Relaxed structures from a DFT study of C on As's site at the As core of the 30° Shockley partial in GaAs (F-43m)

They can include metastable forms and reference structures, such as a clean host or a free molecule. Learned potentials proposed many of the starting structures, and made any amorphous part.

The defect in the dipole's cell (As287CGa288, charge -3), relaxed in r2SCAN:
576
Lattice="21.4436 -19.6645 0.9696 20.3312 19.6645 -0.8532 0 0 16.0337" pbc="T T T"
As 12.492 9.4 -0.357
Ga 28.763 10.304 -0.285
As 17.184 6.111 -0.183
As 24.163 6.138 -0.152
Ga 19.504 6.93 -0.15
Ga 26.47 6.972 -0.204
As 19.486 9.387 -0.161
As 26.459 9.426 -0.207
Ga 14.826 10.21 -0.232
Ga 21.805 10.206 -0.154
As 14.853 12.674 -0.204
Ga 17.23 3.649 -0.119
Ga 24.218 3.683 -0.099
As 21.81 12.659 -0.117
Ga 17.186 13.486 -0.13
Ga 24.126 13.479 -0.142
As 24.159 15.928 -0.063
Ga 15.149 0.341 0.042
As 17.249 15.942 -0.044
Ga 19.583 16.773 -0.016
As 12.918 -0.579 0.126
Ga 26.852 -2.857 0.237
Ga 12.61 -3.103 0.312
As 29.293 -6.937 0.406
As 31.641 -3.582 0.396
Ga 31.622 -6.066 0.498
Ga 10.742 -5.872 0.459
C 10.741 -3.874 0.451
As 8.469 -6.926 0.602
Ga 6.145 -2.93 0.744
Ga 33.999 -2.802 0.863
As 6.165 -0.458 0.949
Ga 3.932 0.416 0.992
As 41.191 -0.426 1.102
Ga 38.914 0.415 1.161
As 4.234 2.867 1.225
As 34.159 -0.358 1.279
Ga 6.615 3.631 1.322
As 6.648 6.107 1.396
Ga 34.487 3.762 1.507
As 34.523 6.204 1.535
Ga 8.989 6.911 1.57
Ga 11.327 10.249 1.62
As 11.427 2.778 1.697
As 32.187 3.004 1.675
As 13.687 6.115 1.724
Ga 29.909 7.019 1.669
As 29.896 9.452 1.691
As 9.612 -0.708 1.805
Ga 13.733 3.648 1.8
Ga 27.675 3.691 1.85
As 27.624 6.146 1.79
Ga 16.01 6.935 1.806
As 15.999 9.396 1.786
As 22.97 9.394 1.843
Ga 18.324 10.21 1.84
Ga 25.283 10.219 1.803
As 25.282 12.662 1.839
As 18.431 2.849 1.906
As 25.379 2.861 1.911
Ga 20.738 3.669 1.916
As 20.681 6.123 1.861
Ga 22.993 6.944 1.852
As 18.339 12.667 1.877
Ga 20.662 13.485 1.897
As 23.213 -0.42 2.049
As 30.038 -0.403 1.955
Ga 18.584 0.397 2.047
Ga 25.512 0.407 2.01
As 20.71 15.939 1.98
Ga 23.032 16.768 1.962
Ga 9.794 -3.183 2.112
As 16.307 -0.431 2.071
Ga 11.778 0.348 2.061
As 18.726 -16.786 2.212
Ga 21.045 -15.96 2.185
As 14.058 -3.725 2.236
As 21.033 -3.687 2.189
Ga 16.35 -2.885 2.171
Ga 23.344 -2.872 2.192
As 21.108 -13.503 2.257
Ga 16.499 -12.661 2.312
Ga 23.433 -12.691 2.274
As 16.5 -10.214 2.333
As 23.451 -10.231 2.297
Ga 18.809 -9.404 2.292
Ga 25.779 -9.424 2.348
As 18.785 -6.953 2.271
As 25.767 -6.963 2.313
Ga 14.148 -6.16 2.345
Ga 21.094 -6.14 2.257
As 28.047 -3.678 2.286
Ga 30.368 -2.817 2.322
Ga 11.871 -9.393 2.415
As 11.848 -6.962 2.389
Ga 28.091 -6.136 2.383
Ga 32.165 0.663 2.376
As 30.45 -10.268 2.491
As 32.791 -6.935 2.538
Ga 7.256 -6.167 2.602
As 7.38 -3.742 2.65
Ga 35.133 -6.149 2.759
As 35.188 -3.689 2.846
Ga 37.547 -2.888 2.942
Ga 7.537 0.293 2.904
As 2.785 -0.431 2.967
Ga 0.522 0.416 3.03
As 37.779 -0.433 3.153
Ga 35.5 0.374 3.249
As 7.829 2.758 3.309
As 35.612 2.864 3.462
Ga 10.192 3.555 3.642
As 10.169 6.054 3.601
Ga 33.372 7.032 3.553
Ga 31.082 3.863 3.69
As 31.049 6.277 3.679
Ga 12.491 6.921 3.702
As 12.495 9.402 3.651
Ga 28.741 10.251 3.717
As 14.938 2.845 3.844
As 28.839 2.871 3.842
As 17.194 6.126 3.825
Ga 26.464 6.961 3.801
As 19.494 9.396 3.845
As 26.438 9.407 3.798
Ga 14.826 10.218 3.778
As 14.847 12.684 3.808
As 21.91 2.853 3.933
Ga 17.248 3.669 3.89
Ga 24.211 3.675 3.909
As 24.159 6.128 3.855
Ga 19.512 6.941 3.858
Ga 21.813 10.215 3.851
As 21.824 12.668 3.887
Ga 17.181 13.489 3.885
Ga 24.141 13.494 3.855
As 24.212 15.942 3.915
Ga 15.118 0.39 4.044
Ga 22.044 0.399 4.043
Ga 28.908 0.39 3.98
As 17.237 15.946 3.979
Ga 19.572 16.774 4.002
As 12.857 -0.454 4.125
As 19.75 -0.418 4.065
As 26.623 -0.418 4.058
As 22.186 -16.787 4.182
Ga 17.577 -15.959 4.235
Ga 24.529 -15.968 4.204
As 17.536 -3.687 4.193
As 24.524 -3.693 4.222
Ga 19.842 -2.872 4.174
As 17.639 -13.501 4.301
As 24.59 -13.508 4.28
Ga 19.952 -12.684 4.271
As 19.965 -10.227 4.295
Ga 15.342 -9.4 4.348
Ga 22.283 -9.414 4.296
As 15.322 -6.959 4.337
As 22.263 -6.958 4.273
Ga 17.618 -6.136 4.274
Ga 24.583 -6.148 4.3
Ga 12.948 -2.919 4.259
Ga 26.841 -2.864 4.255
Ga 26.935 -12.719 4.36
As 13.031 -10.195 4.416
As 26.956 -10.245 4.365
As 29.297 -6.938 4.413
Ga 10.737 -6.19 4.43
As 10.682 -3.773 4.35
As 31.656 -3.581 4.402
Ga 29.287 -9.417 4.468
Ga 31.627 -6.067 4.504
As 8.411 -6.981 4.591
Ga 6.214 -2.883 4.688
Ga 34.039 -2.841 4.858
As 6.283 -0.433 4.904
Ga 4.015 0.393 4.943
Ga 32.25 0.66 4.861
As 41.146 -0.425 5.141
Ga 38.864 0.414 5.21
As 4.253 2.853 5.22
As 34.371 -0.424 5.279
Ga 6.639 3.597 5.314
As 6.66 6.087 5.393
Ga 34.505 3.772 5.483
As 34.527 6.214 5.537
As 32.224 2.985 5.639
Ga 8.995 6.906 5.57
Ga 11.328 10.249 5.628
As 9.445 -0.575 5.68
As 11.424 2.775 5.716
As 13.688 6.119 5.733
Ga 29.903 7.026 5.711
As 29.892 9.458 5.714
Ga 13.725 3.652 5.812
Ga 27.666 3.694 5.829
As 27.617 6.148 5.8
Ga 16.011 6.94 5.813
As 16.003 9.4 5.792
Ga 18.329 10.212 5.847
Ga 25.28 10.219 5.813
As 25.281 12.665 5.844
As 30.237 -0.346 5.949
As 18.432 2.856 5.917
As 25.371 2.86 5.92
Ga 20.739 3.671 5.928
As 20.682 6.126 5.87
Ga 22.994 6.944 5.859
As 22.969 9.395 5.852
As 18.35 12.668 5.882
Ga 20.674 13.49 5.9
Ga 23.07 16.775 5.947
Ga 25.473 0.405 6.047
As 20.74 15.943 5.976
As 16.286 -0.418 6.071
As 23.185 -0.423 6.075
Ga 11.618 0.317 6.106
Ga 18.572 0.403 6.051
As 18.715 -16.786 6.226
Ga 21.038 -15.961 6.197
As 21.019 -3.686 6.197
Ga 16.387 -2.872 6.204
Ga 23.332 -2.875 6.202
As 21.105 -13.503 6.268
Ga 16.503 -12.658 6.32
Ga 23.431 -12.687 6.283
As 16.499 -10.212 6.345
As 23.453 -10.227 6.304
Ga 18.807 -9.4 6.302
As 25.775 -6.955 6.319
As 18.782 -6.948 6.284
Ga 14.153 -6.142 6.341
Ga 21.091 -6.139 6.27
As 14.101 -3.696 6.285
As 28.069 -3.659 6.291
Ga 30.396 -2.78 6.32
Ga 11.878 -9.412 6.448
Ga 25.783 -9.419 6.353
As 11.861 -6.981 6.444
Ga 28.103 -6.123 6.388
Ga 9.554 -2.874 6.397
As 30.452 -10.272 6.496
As 32.789 -6.934 6.549
Ga 7.259 -6.17 6.619
As 7.273 -3.739 6.689
Ga 35.13 -6.147 6.779
As 35.176 -3.686 6.882
As 2.847 -0.424 6.94
Ga 37.531 -2.875 6.965
Ga 7.622 0.307 6.999
Ga 0.575 0.412 7.016
As 37.699 -0.413 7.21
Ga 35.407 0.456 7.338
As 7.815 2.785 7.344
As 35.594 2.917 7.482
Ga 10.176 3.572 7.642
As 10.17 6.067 7.61
Ga 33.371 7.012 7.569
Ga 31.081 3.743 7.677
As 31.068 6.193 7.678
Ga 12.492 6.929 7.709
As 12.498 9.407 7.659
Ga 28.733 10.263 7.728
As 28.81 2.892 7.841
As 17.192 6.129 7.834
Ga 26.459 6.956 7.812
As 26.435 9.406 7.808
Ga 14.831 10.217 7.786
As 14.859 12.68 7.814
Ga 28.992 0.447 7.913
As 14.932 2.848 7.853
As 21.909 2.853 7.946
Ga 17.241 3.672 7.9
Ga 24.213 3.677 7.92
As 24.153 6.13 7.866
Ga 19.511 6.942 7.867
As 19.493 9.397 7.855
Ga 21.812 10.216 7.861
As 21.824 12.67 7.896
Ga 17.194 13.49 7.888
Ga 24.142 13.494 7.865
As 24.186 15.944 7.941
As 26.693 -0.408 8.033
As 17.265 15.946 7.975
Ga 19.607 16.774 8.004
As 12.83 -0.43 8.139
As 19.718 -0.417 8.084
Ga 15.098 0.393 8.054
Ga 22.015 0.399 8.064
As 22.2 -16.788 8.181
Ga 24.541 -15.97 8.195
As 17.547 -3.682 8.225
As 24.528 -3.687 8.226
Ga 19.847 -2.87 8.194
Ga 17.58 -15.955 8.251
As 17.638 -13.497 8.312
As 24.596 -13.51 8.281
Ga 19.953 -12.682 8.28
As 19.967 -10.225 8.303
Ga 22.285 -9.412 8.304
As 15.307 -6.95 8.347
As 22.269 -6.955 8.28
Ga 17.61 -6.134 8.288
Ga 24.589 -6.144 8.305
Ga 12.926 -2.88 8.284
Ga 26.849 -2.857 8.254
Ga 26.94 -12.72 8.351
As 13.027 -10.209 8.447
As 26.958 -10.246 8.366
Ga 15.335 -9.397 8.359
As 29.294 -6.94 8.421
As 10.658 -3.727 8.442
As 31.641 -3.583 8.413
Ga 29.288 -9.419 8.472
Ga 10.707 -6.151 8.451
Ga 31.622 -6.067 8.514
As 8.4 -6.973 8.609
Ga 6.167 -2.874 8.737
Ga 34 -2.802 8.88
As 6.269 -0.418 8.935
Ga 4.006 0.406 8.958
As 41.213 -0.426 9.133
Ga 38.93 0.412 9.188
As 4.245 2.866 9.228
As 34.158 -0.358 9.299
Ga 6.619 3.645 9.313
As 6.652 6.119 9.403
Ga 34.486 3.766 9.528
As 34.521 6.21 9.56
Ga 8.994 6.915 9.577
Ga 11.33 10.251 9.637
As 11.413 2.783 9.721
As 32.187 3.006 9.693
As 13.686 6.121 9.742
Ga 29.908 7.02 9.688
As 29.891 9.456 9.709
As 9.435 -0.574 9.806
Ga 13.715 3.653 9.82
As 27.622 6.146 9.808
Ga 16.009 6.939 9.824
As 16.003 9.401 9.804
Ga 25.277 10.217 9.824
As 18.422 2.853 9.926
As 25.379 2.86 9.928
Ga 20.732 3.668 9.937
Ga 27.675 3.691 9.867
As 20.677 6.123 9.88
Ga 22.989 6.942 9.871
As 22.966 9.393 9.862
Ga 18.329 10.215 9.857
As 18.35 12.673 9.894
As 25.277 12.663 9.857
Ga 20.676 13.492 9.913
As 30.039 -0.403 9.971
Ga 25.511 0.406 10.026
As 20.744 15.947 10.001
Ga 23.079 16.777 9.985
As 16.234 -0.416 10.104
As 23.213 -0.421 10.065
Ga 11.606 0.332 10.138
Ga 18.533 0.399 10.073
As 18.733 -16.788 10.229
Ga 21.052 -15.963 10.199
As 21.025 -3.686 10.212
Ga 16.367 -2.868 10.225
Ga 23.339 -2.874 10.212
As 21.112 -13.506 10.273
Ga 16.498 -12.66 10.331
Ga 23.437 -12.692 10.287
As 23.453 -10.233 10.311
Ga 18.808 -9.402 10.31
As 18.785 -6.95 10.289
As 25.768 -6.964 10.326
Ga 21.095 -6.139 10.275
As 14.076 -3.685 10.305
As 28.047 -3.679 10.301
Ga 30.368 -2.817 10.337
As 16.499 -10.213 10.352
Ga 25.781 -9.426 10.357
Ga 14.139 -6.132 10.356
Ga 28.092 -6.137 10.397
Ga 32.165 0.665 10.393
As 30.453 -10.265 10.506
Ga 11.866 -9.381 10.465
As 11.835 -6.939 10.47
Ga 9.545 -2.861 10.52
As 32.794 -6.933 10.555
Ga 7.255 -6.179 10.646
As 7.273 -3.75 10.707
Ga 35.136 -6.148 10.776
As 35.193 -3.688 10.862
Ga 37.555 -2.889 10.957
As 2.875 -0.42 10.98
Ga 0.585 0.41 11.05
Ga 7.578 0.37 10.975
As 37.783 -0.434 11.172
Ga 35.503 0.373 11.265
As 7.785 2.825 11.342
As 35.616 2.862 11.476
Ga 10.158 3.572 11.64
As 10.165 6.067 11.622
Ga 33.369 7.042 11.58
Ga 31.082 3.866 11.707
As 31.048 6.281 11.698
Ga 12.489 6.922 11.72
As 12.496 9.403 11.67
Ga 28.741 10.252 11.739
As 17.186 6.12 11.844
Ga 26.464 6.962 11.819
As 26.437 9.408 11.817
Ga 14.826 10.219 11.796
As 14.85 12.684 11.825
As 14.916 2.838 11.864
As 28.84 2.873 11.859
Ga 17.233 3.66 11.912
Ga 24.211 3.674 11.926
As 24.158 6.128 11.873
Ga 19.505 6.936 11.877
As 19.492 9.393 11.864
Ga 21.812 10.215 11.872
As 21.826 12.67 11.907
Ga 17.185 13.49 11.901
Ga 24.146 13.494 11.881
Ga 28.909 0.39 11.995
As 21.909 2.851 11.951
As 17.245 15.947 11.994
As 24.223 15.947 11.971
Ga 19.582 16.775 12.014
As 19.743 -0.421 12.07
As 26.626 -0.419 12.072
Ga 15.028 0.383 12.103
Ga 22.039 0.398 12.054
As 22.198 -16.788 12.195
Ga 24.538 -15.97 12.207
As 17.53 -3.686 12.242
As 24.527 -3.695 12.237
Ga 19.837 -2.873 12.205
As 12.727 -0.452 12.213
Ga 17.582 -15.961 12.25
As 17.642 -13.503 12.316
As 24.596 -13.509 12.294
Ga 19.956 -12.686 12.285
As 19.969 -10.229 12.309
Ga 22.286 -9.416 12.311
As 15.315 -6.952 12.344
As 22.266 -6.96 12.288
Ga 24.586 -6.151 12.315
Ga 17.614 -6.135 12.29
Ga 12.911 -2.907 12.334
Ga 26.843 -2.865 12.27
Ga 26.934 -12.705 12.364
As 26.956 -10.236 12.378
Ga 15.339 -9.393 12.363
As 29.298 -6.936 12.429
As 31.656 -3.581 12.417
As 13.025 -10.181 12.458
Ga 29.289 -9.414 12.482
Ga 10.695 -6.111 12.508
Ga 31.628 -6.066 12.52
As 8.398 -6.978 12.634
As 10.618 -3.666 12.595
Ga 6.236 -2.91 12.783
Ga 34.039 -2.841 12.872
As 6.36 -0.445 12.942
Ga 32.248 0.66 12.877
Ga 4.069 0.405 12.994
As 41.168 -0.424 13.146
Ga 38.879 0.414 13.22
As 4.253 2.868 13.241
As 34.368 -0.425 13.293
Ga 6.611 3.665 13.329
As 6.65 6.131 13.415
Ga 34.508 3.767 13.496
As 34.532 6.207 13.55
Ga 8.992 6.919 13.588
Ga 11.328 10.252 13.646
As 11.373 2.754 13.738
As 32.225 2.985 13.655
Ga 29.905 7.032 13.73
As 29.894 9.465 13.735
Ga 13.701 3.621 13.835
Ga 27.668 3.698 13.846
As 13.671 6.096 13.754
As 27.62 6.153 13.817
Ga 15.998 6.924 13.833
As 15.995 9.388 13.81
Ga 25.278 10.21 13.837
As 18.428 2.847 13.932
As 25.374 2.861 13.936
Ga 20.736 3.666 13.945
As 20.679 6.12 13.887
Ga 22.991 6.939 13.877
As 22.966 9.389 13.871
Ga 18.322 10.204 13.865
As 18.345 12.662 13.899
As 25.268 12.652 13.873
Ga 20.669 13.486 13.919
As 30.237 -0.345 13.966
As 20.728 15.941 13.999
Ga 23.055 16.773 13.982
As 16.291 -0.436 14.072
As 23.19 -0.424 14.083
Ga 18.574 0.394 14.057
Ga 25.477 0.406 14.06
As 18.722 -16.786 14.241
Ga 21.045 -15.963 14.211
As 21.03 -3.69 14.214
Ga 16.336 -2.887 14.249
Ga 23.34 -2.876 14.218
As 21.109 -13.504 14.283
Ga 16.505 -12.658 14.332
Ga 23.434 -12.689 14.298
As 23.455 -10.229 14.321
Ga 18.811 -9.403 14.315
As 18.784 -6.953 14.296
As 25.776 -6.955 14.337
Ga 14.141 -6.143 14.345
Ga 21.093 -6.142 14.284
As 28.071 -3.659 14.307
Ga 30.397 -2.78 14.336
Ga 11.604 0.332 14.293
As 16.503 -10.212 14.355
Ga 25.783 -9.419 14.371
Ga 28.103 -6.123 14.405
As 14.036 -3.707 14.359
As 30.452 -10.263 14.516
Ga 11.863 -9.364 14.483
As 11.837 -6.924 14.503
As 32.789 -6.932 14.566
Ga 7.242 -6.197 14.677
Ga 35.13 -6.146 14.795
As 7.318 -3.772 14.774
As 35.175 -3.685 14.896
Ga 9.711 -3.159 14.92
Ga 37.529 -2.876 14.975
As 2.856 -0.423 14.964
Ga 0.577 0.414 15.029
Ga 7.367 0.364 15.045
As 37.698 -0.414 15.214
As 9.535 -0.693 15.312
Ga 35.406 0.454 15.348
As 7.769 2.808 15.346
As 35.596 2.914 15.495
As 10.156 6.064 15.632
Ga 33.373 7.005 15.576
Ga 10.155 3.571 15.667
Ga 31.082 3.742 15.692
As 31.07 6.191 15.694
Ga 12.485 6.919 15.729
Ga 28.992 0.447 15.93
As 14.921 2.803 15.869
As 28.81 2.892 15.857
As 26.692 -0.407 16.05
As 21.916 2.855 15.96
As 19.739 -0.42 16.084
Ga 22.03 0.4 16.072
As 22.196 -16.788 16.203
Ga 24.535 -15.969 16.221
As 17.555 -3.696 16.231
As 24.534 -3.687 16.243
Ga 19.853 -2.873 16.205
Ga 17.58 -15.954 16.265
As 17.639 -13.497 16.326
As 24.594 -13.509 16.302
Ga 19.954 -12.682 16.295
As 19.968 -10.226 16.318
Ga 22.286 -9.413 16.321
As 22.269 -6.956 16.296
Ga 17.609 -6.147 16.298
Ga 24.59 -6.145 16.323
Ga 26.933 -12.711 16.383
As 13.035 -10.22 16.445
As 26.955 -10.24 16.391
Ga 15.34 -9.399 16.369
As 15.308 -6.958 16.353
Ga 29.286 -9.416 16.493
